Relaxed structures: Fd-3m TiW(111) [bcc (111)] on Fm-3m Rh(111)

1 cell of TiW(111) on 3 of Rh(111), with [1-10] along [1-21]; the film is strained by +3.6% and +3.6% in the plane and −3.7% along its normal. The learned potential PET-MAD placed the film on the substrate, for up to three pairs of terminations. DFT then relaxed up to 6 Å on each side of the interface, with the rest of the substrate held and the rest of the film rigid, and the same atoms of each slab alone.

The interface (18 Rh, 8 Ti and 8 W atoms), relaxed in r2SCAN+rVV10:
34
Lattice="0 4.6473 0 -4.0247 -2.3237 0 0 0 40.32" pbc="T T F"
Rh -4.022 0.774 7.426
Rh -1.339 0.774 7.426
Rh -2.681 3.098 7.426
Rh -4.024 -0.777 9.565
Rh -2.682 1.547 9.565
Rh -1.341 3.871 9.565
Rh -4.019 -2.319 11.728
Rh -2.677 0.005 11.728
Rh -1.336 2.328 11.728
Rh -2.674 -1.538 13.916
Rh -1.332 0.769 13.915
Rh -0.011 3.105 13.921
Rh -1.349 -0.77 16.142
Rh -2.692 1.553 16.067
Rh 0 1.56 16.083
Rh -3.931 -2.262 18.329
Rh -2.811 0.077 18.347
Rh -1.357 2.201 18.308
Ti -1.357 3.839 20.005
W -0.018 1.517 20.717
W -2.705 1.517 21.531
Ti -1.367 3.84 22.535
Ti -0.015 1.524 23.332
W -2.688 1.537 24.186
W -1.33 3.871 25.102
Ti -4.013 -0.777 25.977
Ti -2.671 1.548 26.868
W -1.33 3.871 27.746
W -4.014 -0.776 28.63
Ti -2.671 1.547 29.483
Ti -1.33 3.873 30.401
W -4.01 -0.778 31.322
W -2.667 1.54 31.982
Ti -1.326 3.872 32.931

The strained slab of Fd-3m TiW(111) [bcc (111)] alone (8 Ti and 8 W atoms), relaxed in r2SCAN+rVV10:
16
Lattice="0 4.6473 0 -4.0247 -2.3237 0 0 0 26.88" pbc="T T F"
Ti -1.374 3.788 6.967
W -0.021 1.49 7.92
W -2.705 1.49 8.561
Ti -1.371 3.803 9.444
Ti -0.018 1.499 10.375
W -2.699 1.502 11.23
W -1.358 3.824 12.12
Ti -0.016 1.5 12.995
Ti -2.699 1.5 13.886
W -1.358 3.823 14.764
W -0.017 1.5 15.648
Ti -2.699 1.499 16.5
Ti -1.358 3.825 17.419
W -0.013 1.498 18.34
W -2.696 1.492 19
Ti -1.354 3.825 19.948

The interface (18 Rh, 8 Ti and 8 W atoms), relaxed in r2SCAN+rVV10:
34
Lattice="0 4.6473 0 -4.0247 -2.3237 0 0 0 38.4" pbc="T T F"
Rh -4.022 0.774 6.504
Rh -1.339 0.774 6.504
Rh -2.681 3.098 6.504
Rh -4.024 -0.777 8.643
Rh -2.682 1.547 8.643
Rh -1.341 3.871 8.643
Rh -4.019 -2.319 10.806
Rh -2.677 0.005 10.806
Rh -1.336 2.328 10.806
Rh -4.013 0.786 12.995
Rh -1.346 0.783 13
Rh -2.672 3.101 12.998
Rh -0.019 1.564 15.14
Rh -2.684 1.578 15.213
Rh -1.311 3.867 15.173
Rh -2.723 -0.097 17.278
Rh -0.151 0.114 17.464
Rh -1.342 2.346 17.618
Ti -3.152 1.217 19.122
Ti -1.854 -1.039 19.701
W -0.525 1.309 20.663
W -3.243 1.354 21.628
Ti -1.901 -0.96 22.439
Ti -0.554 1.368 23.307
W -3.231 1.374 24.212
W -1.89 -0.949 25.093
Ti -0.547 1.374 25.968
Ti -3.23 1.375 26.859
W -1.889 -0.95 27.738
W -0.549 1.373 28.61
Ti -3.232 1.374 29.485
Ti -1.887 -0.952 30.506
W -0.546 1.368 31.173
W -3.236 1.372 31.892

The strained slab of Fd-3m TiW(111) [bcc (111)] alone (8 Ti and 8 W atoms), relaxed in r2SCAN+rVV10:
16
Lattice="0 4.6473 0 -4.0247 -2.3237 0 0 0 25.92" pbc="T T F"
Ti -3.257 1.361 6.549
Ti -1.917 -0.966 7.484
W -0.584 1.344 8.142
W -3.269 1.34 9.029
Ti -1.931 -0.988 9.991
Ti -0.579 1.354 10.784
W -3.255 1.364 11.701
W -1.914 -0.959 12.583
Ti -0.572 1.365 13.458
Ti -3.255 1.365 14.349
W -1.914 -0.959 15.227
W -0.573 1.364 16.1
Ti -3.256 1.365 16.974
Ti -1.911 -0.961 17.995
W -0.571 1.358 18.663
W -3.261 1.363 19.382

The interface (18 Rh, 8 Ti and 8 W atoms), relaxed in r2SCAN+rVV10:
34
Lattice="0 4.6473 0 -4.0247 -2.3237 0 0 0 40.32" pbc="T T F"
Rh -4.022 0.774 7.386
Rh -1.339 0.774 7.386
Rh -2.681 3.098 7.386
Rh -4.024 -0.777 9.525
Rh -2.682 1.547 9.525
Rh -1.341 3.871 9.525
Rh -4.019 -2.319 11.688
Rh -2.677 0.005 11.688
Rh -1.336 2.328 11.688
Rh -4.013 0.787 13.879
Rh -1.346 0.783 13.882
Rh -2.674 3.096 13.877
Rh -1.34 -0.764 16.051
Rh -2.684 1.556 16.083
Rh -0.005 1.559 16.05
Rh -2.7 -0.1 18.278
Rh -0.109 0.074 18.284
Rh -1.254 2.376 18.286
W -2.694 1.556 20.142
W -1.349 -0.764 20.695
Ti -0.01 1.554 21.376
Ti -2.684 1.558 22.617
W -1.337 -0.76 23.351
W -4.017 -0.758 24.189
Ti -2.665 1.578 25.088
Ti -1.323 -0.745 25.979
W -4.006 -0.746 26.857
W -2.665 1.579 27.738
Ti -1.322 -0.745 28.62
Ti -4.002 -0.744 29.475
W -2.659 1.581 30.407
W -1.31 -0.74 31.326
Ti -3.989 -0.74 32.016
Ti -2.649 1.587 32.903

The strained slab of Fd-3m TiW(111) [bcc (111)] alone (8 Ti and 8 W atoms), relaxed in r2SCAN+rVV10:
16
Lattice="0 4.6473 0 -4.0247 -2.3237 0 0 0 25.92" pbc="T T F"
W -2.685 1.53 6.588
W -1.344 3.846 7.276
Ti -0.001 1.523 7.922
Ti -2.682 1.529 8.96
W -1.335 3.862 9.832
W -4.016 -0.781 10.673
Ti -2.674 1.546 11.568
Ti -1.332 3.87 12.459
W -4.015 -0.778 13.336
W -2.674 1.546 14.218
Ti -1.331 3.87 15.1
Ti -4.011 -0.777 15.954
W -2.668 1.549 16.886
W -1.319 3.875 17.805
Ti -3.998 -0.772 18.495
Ti -2.658 1.554 19.382
